Relaxed crystal structures

Al2TiO5 (Cmc21), relaxed in r2SCAN+U:
{"group": "Cmc2_1", "cell": {"a": 3.631, "b": 9.449, "c": 9.522}, "sites": [["Al", "4a", 0, 0.1424, 0], ["Al", "4a", 0, 0.1897, 0.3233], ["Ti", "4a", 0, 0.1266, 0.6312], ["O", "4a", 0, 0.06, 0.1804], ["O", "4a", 0, 0.0434, 0.4487], ["O", "4a", 0, 0.2464, 0.8237], ["O", "4a", 0, 0.3065, 0.4954], ["O", "4a", 0, 0.3181, 0.1499]]}
